Relaxed structures from a DFT study of these cases:
- a 2-atom Cu cluster on bare TaC(100)
- a single Cu adatom on bare TaC(100)
- a 3-atom Cu cluster on bare TaC(100)
- a 4-atom Cu cluster on bare TaC(100)
- a 5-atom Cu cluster on bare TaC(100)
- a 6-atom Cu cluster on bare TaC(100)

They can include metastable forms and reference structures, such as a clean host or a free molecule. Learned potentials proposed many of the starting structures, and made any amorphous part.

A slab (C52Cu4Ta52), relaxed in r2SCAN+rVV10 with the first 52 atoms held:
108
Lattice="11.3545 0 0 0 11.3545 0 0 0 25.2" pbc="T T F"
C 0 0 2
Ta 2.184 0.437 2
C 4.367 0.873 2
Ta 6.551 1.31 2
C 8.734 1.747 2
Ta 10.918 2.184 2
C 1.747 2.62 2
Ta 3.93 3.057 2
C 6.114 3.494 2
Ta 8.298 3.93 2
C 10.481 4.367 2
Ta 1.31 4.804 2
C 3.494 5.24 2
Ta 5.677 5.677 2
C 7.861 6.114 2
Ta 10.044 6.551 2
C 0.873 6.987 2
Ta 3.057 7.424 2
C 5.24 7.861 2
Ta 7.424 8.298 2
C 9.608 8.734 2
Ta 0.437 9.171 2
C 2.62 9.608 2
Ta 4.804 10.044 2
C 6.987 10.481 2
Ta 9.171 10.918 2
Ta 0 0 4.227
C 2.184 0.437 4.227
Ta 4.367 0.873 4.227
C 6.551 1.31 4.227
Ta 8.734 1.747 4.227
C 10.918 2.184 4.227
Ta 1.747 2.62 4.227
C 3.93 3.057 4.227
Ta 6.114 3.494 4.227
C 8.298 3.93 4.227
Ta 10.481 4.367 4.227
C 1.31 4.804 4.227
Ta 3.494 5.24 4.227
C 5.677 5.677 4.227
Ta 7.861 6.114 4.227
C 10.044 6.551 4.227
Ta 0.873 6.987 4.227
C 3.057 7.424 4.227
Ta 5.24 7.861 4.227
C 7.424 8.298 4.227
Ta 9.608 8.734 4.227
C 0.437 9.171 4.227
Ta 2.62 9.608 4.227
C 4.804 10.044 4.227
Ta 6.987 10.481 4.227
C 9.171 10.918 4.227
Ta 2.198 0.446 6.404
Ta 10.917 2.18 6.382
Ta 8.29 3.927 6.405
Ta 1.33 4.803 6.402
Ta 10.05 6.556 6.388
Ta 3.06 7.41 6.402
Ta 7.415 8.296 6.395
Ta 0.431 9.173 6.396
Ta 4.799 10.056 6.397
Ta 9.158 10.915 6.395
C 11.352 0 6.472
C 4.361 0.876 6.49
Ta 6.522 1.32 6.462
C 8.733 1.743 6.48
C 1.747 2.621 6.5
Ta 3.95 3.062 6.471
C 6.123 3.494 6.466
C 10.486 4.368 6.471
C 3.492 5.237 6.49
Ta 5.656 5.654 6.46
C 7.863 6.114 6.48
C 0.874 6.989 6.471
C 5.235 7.86 6.497
C 9.602 8.736 6.474
C 2.617 9.604 6.469
C 6.978 10.48 6.502
Ta 10.484 4.375 8.539
Ta 0.856 6.998 8.542
Ta 9.606 8.746 8.546
Ta 2.607 9.59 8.54
Ta 0.007 11.343 8.542
Ta 4.305 0.833 8.621
Ta 8.779 1.737 8.553
Ta 1.701 2.611 8.579
Ta 6.232 3.518 8.616
Ta 3.426 5.256 8.625
Ta 7.897 6.139 8.555
Ta 5.226 7.876 8.577
Ta 6.98 10.46 8.585
C 2.167 0.432 8.735
C 6.595 1.294 8.66
C 10.916 2.183 8.731
C 3.889 3.052 8.651
C 8.332 3.936 8.707
C 1.302 4.808 8.733
C 5.72 5.706 8.661
C 10.051 6.554 8.727
C 3.04 7.436 8.71
C 7.425 8.299 8.735
C 0.429 9.172 8.719
C 4.788 10.031 8.717
C 9.171 10.911 8.729
Cu 6.094 1.4 10.508
Cu 4.291 3.128 10.522
Cu 5.288 5.42 10.51
Cu 6.432 3.557 11.421

A slab (C52Cu4Ta52), relaxed in r2SCAN+rVV10 with the first 52 atoms held:
108
Lattice="11.3545 0 0 0 11.3545 0 0 0 25.2" pbc="T T F"
C 0 0 2
Ta 2.184 0.437 2
C 4.367 0.873 2
Ta 6.551 1.31 2
C 8.734 1.747 2
Ta 10.918 2.184 2
C 1.747 2.62 2
Ta 3.93 3.057 2
C 6.114 3.494 2
Ta 8.298 3.93 2
C 10.481 4.367 2
Ta 1.31 4.804 2
C 3.494 5.24 2
Ta 5.677 5.677 2
C 7.861 6.114 2
Ta 10.044 6.551 2
C 0.873 6.987 2
Ta 3.057 7.424 2
C 5.24 7.861 2
Ta 7.424 8.298 2
C 9.608 8.734 2
Ta 0.437 9.171 2
C 2.62 9.608 2
Ta 4.804 10.044 2
C 6.987 10.481 2
Ta 9.171 10.918 2
Ta 0 0 4.227
C 2.184 0.437 4.227
Ta 4.367 0.873 4.227
C 6.551 1.31 4.227
Ta 8.734 1.747 4.227
C 10.918 2.184 4.227
Ta 1.747 2.62 4.227
C 3.93 3.057 4.227
Ta 6.114 3.494 4.227
C 8.298 3.93 4.227
Ta 10.481 4.367 4.227
C 1.31 4.804 4.227
Ta 3.494 5.24 4.227
C 5.677 5.677 4.227
Ta 7.861 6.114 4.227
C 10.044 6.551 4.227
Ta 0.873 6.987 4.227
C 3.057 7.424 4.227
Ta 5.24 7.861 4.227
C 7.424 8.298 4.227
Ta 9.608 8.734 4.227
C 0.437 9.171 4.227
Ta 2.62 9.608 4.227
C 4.804 10.044 4.227
Ta 6.987 10.481 4.227
C 9.171 10.918 4.227
Ta 2.186 0.442 6.396
Ta 6.547 1.311 6.382
Ta 10.923 2.18 6.387
Ta 3.929 3.071 6.395
Ta 8.294 3.938 6.406
Ta 1.308 4.813 6.395
Ta 3.068 7.428 6.396
Ta 0.423 9.167 6.402
Ta 4.813 10.029 6.403
Ta 9.169 10.898 6.401
C 0.001 -0.001 6.471
C 4.367 0.876 6.472
C 8.735 1.742 6.471
C 1.749 2.627 6.475
C 6.111 3.495 6.48
C 10.481 4.365 6.481
C 3.493 5.25 6.503
Ta 5.689 5.706 6.464
C 7.862 6.105 6.466
Ta 10.021 6.571 6.462
C 0.872 6.993 6.498
C 5.243 7.867 6.49
Ta 7.43 8.277 6.474
C 9.604 8.736 6.491
C 2.617 9.611 6.469
C 6.988 10.481 6.5
Ta 0.011 0.019 8.542
Ta 4.355 0.866 8.541
Ta 8.742 1.744 8.539
Ta 1.76 2.623 8.545
Ta 2.602 9.621 8.54
Ta 6.104 3.448 8.555
Ta 10.507 4.33 8.556
Ta 3.473 5.247 8.586
Ta 7.886 5.996 8.619
Ta 0.888 7.002 8.579
Ta 5.199 7.924 8.621
C 7.418 8.339 8.649
Ta 9.623 8.804 8.626
Ta 6.978 10.528 8.579
C 2.185 0.444 8.719
C 6.55 1.312 8.732
C 10.921 2.176 8.727
C 3.923 3.056 8.729
C 8.303 3.896 8.709
C 1.312 4.802 8.736
C 5.662 5.632 8.663
C 10.073 6.508 8.664
C 3.043 7.44 8.718
C 0.449 9.189 8.71
C 4.799 10.062 8.734
C 9.175 10.926 8.732
Cu 5.766 6.141 10.512
Cu 9.785 6.947 10.514
Cu 7.493 7.951 10.519
Cu 7.92 5.819 11.432

A slab (C52Cu4Ta52), relaxed in r2SCAN+rVV10 with the first 52 atoms held:
108
Lattice="11.3545 0 0 0 11.3545 0 0 0 25.2" pbc="T T F"
C 0 0 2
Ta 2.184 0.437 2
C 4.367 0.873 2
Ta 6.551 1.31 2
C 8.734 1.747 2
Ta 10.918 2.184 2
C 1.747 2.62 2
Ta 3.93 3.057 2
C 6.114 3.494 2
Ta 8.298 3.93 2
C 10.481 4.367 2
Ta 1.31 4.804 2
C 3.494 5.24 2
Ta 5.677 5.677 2
C 7.861 6.114 2
Ta 10.044 6.551 2
C 0.873 6.987 2
Ta 3.057 7.424 2
C 5.24 7.861 2
Ta 7.424 8.298 2
C 9.608 8.734 2
Ta 0.437 9.171 2
C 2.62 9.608 2
Ta 4.804 10.044 2
C 6.987 10.481 2
Ta 9.171 10.918 2
Ta 0 0 4.227
C 2.184 0.437 4.227
Ta 4.367 0.873 4.227
C 6.551 1.31 4.227
Ta 8.734 1.747 4.227
C 10.918 2.184 4.227
Ta 1.747 2.62 4.227
C 3.93 3.057 4.227
Ta 6.114 3.494 4.227
C 8.298 3.93 4.227
Ta 10.481 4.367 4.227
C 1.31 4.804 4.227
Ta 3.494 5.24 4.227
C 5.677 5.677 4.227
Ta 7.861 6.114 4.227
C 10.044 6.551 4.227
Ta 0.873 6.987 4.227
C 3.057 7.424 4.227
Ta 5.24 7.861 4.227
C 7.424 8.298 4.227
Ta 9.608 8.734 4.227
C 0.437 9.171 4.227
Ta 2.62 9.608 4.227
C 4.804 10.044 4.227
Ta 6.987 10.481 4.227
C 9.171 10.918 4.227
Ta 2.189 0.433 6.386
Ta 6.551 1.315 6.392
Ta 10.915 2.201 6.395
Ta 3.921 3.054 6.39
Ta 8.317 3.957 6.439
Ta 1.282 4.818 6.444
Ta 5.688 5.678 6.394
Ta 3.043 7.422 6.389
Ta 7.451 8.282 6.443
Ta 0.425 9.151 6.4
Ta 4.815 10.049 6.39
Ta 9.169 10.906 6.389
C 0.001 0.001 6.466
C 4.369 0.875 6.472
C 8.733 1.748 6.475
C 1.743 2.621 6.476
C 6.113 3.495 6.478
C 10.479 4.365 6.464
C 3.49 5.24 6.48
C 7.858 6.115 6.456
Ta 10.045 6.549 6.456
C 0.875 6.99 6.494
C 5.241 7.862 6.473
C 9.613 8.738 6.496
C 2.623 9.608 6.467
C 6.993 10.479 6.483
Ta 0.009 0.007 8.528
Ta 4.372 0.872 8.539
Ta 8.732 1.725 8.54
Ta 1.76 2.596 8.545
Ta 6.096 3.482 8.545
Ta 3.504 5.239 8.546
Ta 5.214 7.866 8.538
Ta 2.625 9.622 8.533
Ta 10.483 4.303 8.592
Ta 7.793 6.099 8.582
C 10.053 6.564 8.573
Ta 0.903 7.043 8.615
Ta 9.644 8.782 8.615
Ta 6.985 10.489 8.552
C 2.187 0.434 8.711
C 6.545 1.306 8.714
C 10.921 2.164 8.694
C 3.933 3.051 8.713
C 1.342 4.772 8.723
C 5.657 5.674 8.695
C 3.064 7.433 8.709
C 7.39 8.318 8.742
C 0.448 9.182 8.716
C 4.801 10.049 8.707
C 9.176 10.928 8.711
C 8.278 3.903 8.782
Cu 0.67 5.165 10.55
Cu 10.136 6.601 10.5
Cu 8.752 4.698 10.594
Cu 8.055 7.749 10.565

A slab (C52Cu4Ta52), relaxed in r2SCAN+rVV10 with the first 52 atoms held:
108
Lattice="11.3545 0 0 0 11.3545 0 0 0 25.2" pbc="T T F"
C 0 0 2
Ta 2.184 0.437 2
C 4.367 0.873 2
Ta 6.551 1.31 2
C 8.734 1.747 2
Ta 10.918 2.184 2
C 1.747 2.62 2
Ta 3.93 3.057 2
C 6.114 3.494 2
Ta 8.298 3.93 2
C 10.481 4.367 2
Ta 1.31 4.804 2
C 3.494 5.24 2
Ta 5.677 5.677 2
C 7.861 6.114 2
Ta 10.044 6.551 2
C 0.873 6.987 2
Ta 3.057 7.424 2
C 5.24 7.861 2
Ta 7.424 8.298 2
C 9.608 8.734 2
Ta 0.437 9.171 2
C 2.62 9.608 2
Ta 4.804 10.044 2
C 6.987 10.481 2
Ta 9.171 10.918 2
Ta 0 0 4.227
C 2.184 0.437 4.227
Ta 4.367 0.873 4.227
C 6.551 1.31 4.227
Ta 8.734 1.747 4.227
C 10.918 2.184 4.227
Ta 1.747 2.62 4.227
C 3.93 3.057 4.227
Ta 6.114 3.494 4.227
C 8.298 3.93 4.227
Ta 10.481 4.367 4.227
C 1.31 4.804 4.227
Ta 3.494 5.24 4.227
C 5.677 5.677 4.227
Ta 7.861 6.114 4.227
C 10.044 6.551 4.227
Ta 0.873 6.987 4.227
C 3.057 7.424 4.227
Ta 5.24 7.861 4.227
C 7.424 8.298 4.227
Ta 9.608 8.734 4.227
C 0.437 9.171 4.227
Ta 2.62 9.608 4.227
C 4.804 10.044 4.227
Ta 6.987 10.481 4.227
C 9.171 10.918 4.227
Ta 6.533 1.313 6.404
Ta 10.933 2.182 6.396
Ta 8.289 3.931 6.395
Ta 1.321 4.792 6.403
Ta 10.041 6.552 6.397
Ta 3.059 7.422 6.393
Ta 7.424 8.285 6.399
Ta 0.434 9.184 6.395
Ta 4.802 10.051 6.395
Ta 9.172 10.916 6.394
C 0.002 0.005 6.486
Ta 2.196 0.457 6.453
C 4.37 0.871 6.491
C 8.736 1.745 6.467
C 1.744 2.624 6.492
Ta 3.927 3.054 6.46
C 6.117 3.487 6.477
C 10.479 4.368 6.471
C 3.489 5.243 6.478
Ta 5.668 5.659 6.456
C 7.86 6.108 6.488
C 0.872 6.993 6.47
C 5.239 7.858 6.487
C 9.607 8.734 6.475
C 2.62 9.613 6.485
C 6.988 10.475 6.474
Ta 8.747 1.738 8.535
Ta 10.472 4.372 8.541
Ta 0.855 6.995 8.538
Ta 9.608 8.735 8.548
Ta 7.005 10.475 8.544
Ta 4.427 0.831 8.609
Ta 1.688 2.663 8.612
C 3.94 3.07 8.599
Ta 6.181 3.447 8.581
Ta 3.428 5.29 8.581
Ta 7.884 6.117 8.565
Ta 5.237 7.885 8.559
Ta 2.615 9.591 8.558
Ta 11.339 11.351 8.562
C 2.158 0.404 8.722
C 6.565 1.301 8.738
C 10.908 2.189 8.716
C 8.312 3.923 8.71
C 1.3 4.817 8.736
C 5.697 5.703 8.728
C 10.044 6.553 8.73
C 3.047 7.434 8.719
C 7.426 8.297 8.725
C 0.432 9.171 8.725
C 4.811 10.037 8.724
C 9.169 10.913 8.726
Cu 2.585 1.047 10.541
Cu 3.91 3.039 10.489
Cu 5.309 5.116 10.526
Cu 4.608 4.017 12.42

A slab (C52Cu4Ta52), relaxed in r2SCAN+rVV10 with the first 52 atoms held:
108
Lattice="11.3545 0 0 0 11.3545 0 0 0 25.2" pbc="T T F"
C 0 0 2
Ta 2.184 0.437 2
C 4.367 0.873 2
Ta 6.551 1.31 2
C 8.734 1.747 2
Ta 10.918 2.184 2
C 1.747 2.62 2
Ta 3.93 3.057 2
C 6.114 3.494 2
Ta 8.298 3.93 2
C 10.481 4.367 2
Ta 1.31 4.804 2
C 3.494 5.24 2
Ta 5.677 5.677 2
C 7.861 6.114 2
Ta 10.044 6.551 2
C 0.873 6.987 2
Ta 3.057 7.424 2
C 5.24 7.861 2
Ta 7.424 8.298 2
C 9.608 8.734 2
Ta 0.437 9.171 2
C 2.62 9.608 2
Ta 4.804 10.044 2
C 6.987 10.481 2
Ta 9.171 10.918 2
Ta 0 0 4.227
C 2.184 0.437 4.227
Ta 4.367 0.873 4.227
C 6.551 1.31 4.227
Ta 8.734 1.747 4.227
C 10.918 2.184 4.227
Ta 1.747 2.62 4.227
C 3.93 3.057 4.227
Ta 6.114 3.494 4.227
C 8.298 3.93 4.227
Ta 10.481 4.367 4.227
C 1.31 4.804 4.227
Ta 3.494 5.24 4.227
C 5.677 5.677 4.227
Ta 7.861 6.114 4.227
C 10.044 6.551 4.227
Ta 0.873 6.987 4.227
C 3.057 7.424 4.227
Ta 5.24 7.861 4.227
C 7.424 8.298 4.227
Ta 9.608 8.734 4.227
C 0.437 9.171 4.227
Ta 2.62 9.608 4.227
C 4.804 10.044 4.227
Ta 6.987 10.481 4.227
C 9.171 10.918 4.227
Ta 2.174 0.45 6.411
Ta 6.552 1.307 6.391
Ta 3.913 3.06 6.409
Ta 8.306 3.926 6.403
Ta 5.672 5.68 6.393
Ta 10.052 6.546 6.407
Ta 3.05 7.41 6.408
Ta 7.42 8.306 6.396
Ta 0.436 9.171 6.388
Ta 4.806 10.038 6.394
Ta 9.177 10.93 6.408
C 0 0.003 6.491
C 4.369 0.869 6.476
C 8.737 1.752 6.497
Ta 10.938 2.21 6.473
C 1.753 2.616 6.473
C 6.112 3.493 6.473
C 10.473 4.372 6.473
Ta 1.296 4.773 6.471
C 3.491 5.236 6.494
C 7.858 6.119 6.467
C 0.873 6.983 6.495
C 5.236 7.858 6.473
C 9.607 8.738 6.475
C 2.619 9.605 6.473
C 6.99 10.484 6.475
Ta 4.394 0.857 8.548
Ta 6.112 3.494 8.542
Ta 7.83 6.131 8.537
Ta 5.233 7.869 8.545
Ta 9.599 8.731 8.545
Ta 2.627 9.61 8.542
Ta 6.993 10.475 8.547
Ta 8.699 1.741 8.581
Ta 1.842 2.553 8.63
Ta 10.391 4.431 8.594
Ta 3.529 5.249 8.578
Ta 0.871 7.025 8.578
Ta 0.001 11.314 8.572
C 2.198 0.412 8.714
C 6.55 1.31 8.733
C 10.898 2.156 8.652
C 3.954 3.048 8.714
C 8.283 3.944 8.716
C 1.329 4.829 8.651
C 5.679 5.679 8.731
C 10.028 6.565 8.716
C 3.061 7.423 8.728
C 7.422 8.304 8.722
C 0.435 9.169 8.739
C 4.804 10.037 8.724
C 9.165 10.918 8.727
Cu 11.042 2.492 10.491
Cu 1.082 4.571 10.49
Cu 1.893 2.523 11.348
Cu 11.321 3.813 12.361

A slab (C52Cu4Ta52), relaxed in RPBE with the first 52 atoms held:
108
Lattice="11.3545 0 0 0 11.3545 0 0 0 25.2" pbc="T T F"
C 0 0 2
Ta 2.184 0.437 2
C 4.367 0.873 2
Ta 6.551 1.31 2
C 8.734 1.747 2
Ta 10.918 2.184 2
C 1.747 2.62 2
Ta 3.93 3.057 2
C 6.114 3.494 2
Ta 8.298 3.93 2
C 10.481 4.367 2
Ta 1.31 4.804 2
C 3.494 5.24 2
Ta 5.677 5.677 2
C 7.861 6.114 2
Ta 10.044 6.551 2
C 0.873 6.987 2
Ta 3.057 7.424 2
C 5.24 7.861 2
Ta 7.424 8.298 2
C 9.608 8.734 2
Ta 0.437 9.171 2
C 2.62 9.608 2
Ta 4.804 10.044 2
C 6.987 10.481 2
Ta 9.171 10.918 2
Ta 0 0 4.227
C 2.184 0.437 4.227
Ta 4.367 0.873 4.227
C 6.551 1.31 4.227
Ta 8.734 1.747 4.227
C 10.918 2.184 4.227
Ta 1.747 2.62 4.227
C 3.93 3.057 4.227
Ta 6.114 3.494 4.227
C 8.298 3.93 4.227
Ta 10.481 4.367 4.227
C 1.31 4.804 4.227
Ta 3.494 5.24 4.227
C 5.677 5.677 4.227
Ta 7.861 6.114 4.227
C 10.044 6.551 4.227
Ta 0.873 6.987 4.227
C 3.057 7.424 4.227
Ta 5.24 7.861 4.227
C 7.424 8.298 4.227
Ta 9.608 8.734 4.227
C 0.437 9.171 4.227
Ta 2.62 9.608 4.227
C 4.804 10.044 4.227
Ta 6.987 10.481 4.227
C 9.171 10.918 4.227
Ta 2.184 0.431 6.427
Ta 6.55 1.32 6.427
Ta 10.917 2.194 6.43
Ta 3.926 3.06 6.429
Ta 5.69 5.676 6.423
Ta 3.043 7.421 6.432
Ta 7.445 8.287 6.441
Ta 4.806 10.047 6.423
Ta 9.175 10.909 6.421
C 4.367 0.876 6.501
C 8.734 1.749 6.504
C 1.745 2.619 6.508
C 6.115 3.498 6.514
Ta 8.313 3.954 6.482
C 10.482 4.367 6.495
Ta 1.286 4.818 6.485
C 3.494 5.242 6.504
C 7.861 6.118 6.527
Ta 10.047 6.55 6.49
C 0.874 6.984 6.495
C 5.242 7.861 6.495
C 9.609 8.736 6.525
Ta 0.427 9.145 6.481
C 2.621 9.605 6.506
C 6.99 10.483 6.498
C 0.001 11.35 6.51
Ta 0.001 0.009 8.608
Ta 4.372 0.876 8.6
Ta 8.73 1.722 8.601
Ta 1.759 2.604 8.609
Ta 6.104 3.491 8.616
Ta 3.511 5.24 8.603
Ta 5.237 7.869 8.589
Ta 2.644 9.619 8.608
Ta 6.976 10.483 8.595
Ta 10.496 4.309 8.655
Ta 7.814 6.144 8.68
C 10.038 6.557 8.653
Ta 0.93 6.994 8.657
Ta 9.565 8.768 8.68
C 2.188 0.439 8.794
C 6.546 1.308 8.787
C 10.921 2.163 8.773
C 3.934 3.052 8.792
C 8.278 3.9 8.825
C 5.666 5.683 8.788
C 3.079 7.427 8.766
C 7.413 8.31 8.801
C 0.464 9.197 8.822
C 4.808 10.048 8.792
C 9.164 10.926 8.788
C 1.337 4.783 8.885
Cu 9.916 6.641 10.638
Cu 8.767 4.5 10.717
Cu 0.095 8.525 10.716
Cu 0.568 5.292 10.756

A slab (C52Cu4Ta52), relaxed in PBEsol with the first 52 atoms held:
108
Lattice="11.3545 0 0 0 11.3545 0 0 0 25.2" pbc="T T F"
C 0 0 2
Ta 2.184 0.437 2
C 4.367 0.873 2
Ta 6.551 1.31 2
C 8.734 1.747 2
Ta 10.918 2.184 2
C 1.747 2.62 2
Ta 3.93 3.057 2
C 6.114 3.494 2
Ta 8.298 3.93 2
C 10.481 4.367 2
Ta 1.31 4.804 2
C 3.494 5.24 2
Ta 5.677 5.677 2
C 7.861 6.114 2
Ta 10.044 6.551 2
C 0.873 6.987 2
Ta 3.057 7.424 2
C 5.24 7.861 2
Ta 7.424 8.298 2
C 9.608 8.734 2
Ta 0.437 9.171 2
C 2.62 9.608 2
Ta 4.804 10.044 2
C 6.987 10.481 2
Ta 9.171 10.918 2
Ta 0 0 4.227
C 2.184 0.437 4.227
Ta 4.367 0.873 4.227
C 6.551 1.31 4.227
Ta 8.734 1.747 4.227
C 10.918 2.184 4.227
Ta 1.747 2.62 4.227
C 3.93 3.057 4.227
Ta 6.114 3.494 4.227
C 8.298 3.93 4.227
Ta 10.481 4.367 4.227
C 1.31 4.804 4.227
Ta 3.494 5.24 4.227
C 5.677 5.677 4.227
Ta 7.861 6.114 4.227
C 10.044 6.551 4.227
Ta 0.873 6.987 4.227
C 3.057 7.424 4.227
Ta 5.24 7.861 4.227
C 7.424 8.298 4.227
Ta 9.608 8.734 4.227
C 0.437 9.171 4.227
Ta 2.62 9.608 4.227
C 4.804 10.044 4.227
Ta 6.987 10.481 4.227
C 9.171 10.918 4.227
Ta 2.181 0.429 6.387
Ta 6.545 1.322 6.387
Ta 10.912 2.193 6.388
Ta 3.924 3.058 6.389
Ta 8.309 3.952 6.438
C 10.477 4.365 6.445
Ta 1.281 4.819 6.437
Ta 5.686 5.677 6.384
Ta 10.045 6.55 6.444
C 0.873 6.986 6.446
Ta 3.042 7.418 6.389
Ta 7.438 8.287 6.395
Ta 0.42 9.147 6.438
Ta 4.802 10.048 6.383
Ta 9.171 10.906 6.383
C 4.363 0.875 6.457
C 8.731 1.746 6.461
C 1.742 2.618 6.464
C 6.112 3.501 6.47
C 3.49 5.238 6.461
C 7.857 6.118 6.476
C 5.237 7.862 6.451
C 9.602 8.733 6.476
C 2.616 9.601 6.463
C 6.985 10.485 6.455
C 11.351 11.351 6.466
Ta 11.351 0.009 8.532
Ta 4.368 0.875 8.522
Ta 8.726 1.718 8.525
Ta 1.758 2.6 8.53
Ta 6.1 3.49 8.538
Ta 3.513 5.239 8.525
Ta 5.231 7.87 8.513
Ta 2.642 9.62 8.53
Ta 6.97 10.484 8.517
Ta 10.497 4.296 8.561
Ta 7.806 6.154 8.589
C 10.031 6.559 8.563
Ta 0.94 6.993 8.563
Ta 9.55 8.769 8.59
C 2.185 0.436 8.702
C 6.542 1.309 8.696
C 10.918 2.161 8.685
C 3.93 3.051 8.702
C 8.274 3.897 8.726
C 5.664 5.683 8.696
C 3.077 7.426 8.678
C 7.409 8.31 8.704
C 0.463 9.198 8.722
C 4.804 10.049 8.699
C 9.159 10.924 8.697
C 1.336 4.78 8.774
Cu 8.789 4.538 10.522
Cu 9.951 6.617 10.476
Cu 0.066 8.493 10.521
Cu 0.555 5.296 10.554

A slab (C52Cu4Ta52), relaxed in RPBE with the first 52 atoms held:
108
Lattice="11.3545 0 0 0 11.3545 0 0 0 25.2" pbc="T T F"
C 0 0 2
Ta 2.184 0.437 2
C 4.367 0.873 2
Ta 6.551 1.31 2
C 8.734 1.747 2
Ta 10.918 2.184 2
C 1.747 2.62 2
Ta 3.93 3.057 2
C 6.114 3.494 2
Ta 8.298 3.93 2
C 10.481 4.367 2
Ta 1.31 4.804 2
C 3.494 5.24 2
Ta 5.677 5.677 2
C 7.861 6.114 2
Ta 10.044 6.551 2
C 0.873 6.987 2
Ta 3.057 7.424 2
C 5.24 7.861 2
Ta 7.424 8.298 2
C 9.608 8.734 2
Ta 0.437 9.171 2
C 2.62 9.608 2
Ta 4.804 10.044 2
C 6.987 10.481 2
Ta 9.171 10.918 2
Ta 0 0 4.227
C 2.184 0.437 4.227
Ta 4.367 0.873 4.227
C 6.551 1.31 4.227
Ta 8.734 1.747 4.227
C 10.918 2.184 4.227
Ta 1.747 2.62 4.227
C 3.93 3.057 4.227
Ta 6.114 3.494 4.227
C 8.298 3.93 4.227
Ta 10.481 4.367 4.227
C 1.31 4.804 4.227
Ta 3.494 5.24 4.227
C 5.677 5.677 4.227
Ta 7.861 6.114 4.227
C 10.044 6.551 4.227
Ta 0.873 6.987 4.227
C 3.057 7.424 4.227
Ta 5.24 7.861 4.227
C 7.424 8.298 4.227
Ta 9.608 8.734 4.227
C 0.437 9.171 4.227
Ta 2.62 9.608 4.227
C 4.804 10.044 4.227
Ta 6.987 10.481 4.227
C 9.171 10.918 4.227
Ta 6.534 1.314 6.439
Ta 10.931 2.182 6.429
Ta 8.289 3.931 6.428
Ta 1.321 4.792 6.438
Ta 10.042 6.551 6.429
Ta 3.059 7.422 6.425
Ta 7.425 8.287 6.431
Ta 0.434 9.182 6.427
Ta 4.802 10.051 6.428
Ta 9.172 10.916 6.427
C 0.002 0.004 6.511
Ta 2.194 0.454 6.485
C 4.368 0.871 6.521
C 8.736 1.745 6.492
C 1.745 2.623 6.522
Ta 3.927 3.054 6.497
C 6.116 3.488 6.507
C 10.48 4.367 6.497
C 3.49 5.243 6.508
Ta 5.67 5.662 6.49
C 7.86 6.109 6.513
C 0.872 6.991 6.496
C 5.24 7.859 6.511
C 9.607 8.734 6.501
C 2.619 9.612 6.51
C 6.988 10.476 6.5
Ta 8.745 1.738 8.588
Ta 6.177 3.453 8.638
Ta 10.474 4.372 8.594
Ta 3.434 5.287 8.638
Ta 7.885 6.117 8.618
Ta 0.856 6.995 8.592
Ta 5.237 7.885 8.611
Ta 9.608 8.735 8.602
Ta 2.615 9.591 8.61
Ta 7.002 10.475 8.598
Ta 11.338 11.349 8.616
Ta 4.418 0.834 8.668
Ta 1.693 2.655 8.671
C 3.939 3.069 8.68
C 2.16 0.407 8.795
C 6.563 1.302 8.809
C 10.907 2.188 8.783
C 8.313 3.923 8.777
C 1.302 4.816 8.807
C 5.696 5.701 8.806
C 10.046 6.553 8.799
C 3.047 7.434 8.786
C 7.427 8.298 8.792
C 0.431 9.169 8.792
C 4.81 10.037 8.793
C 9.168 10.914 8.795
Cu 3.914 3.046 10.621
Cu 2.555 1.004 10.683
Cu 5.339 5.161 10.664
Cu 4.638 4.043 12.624
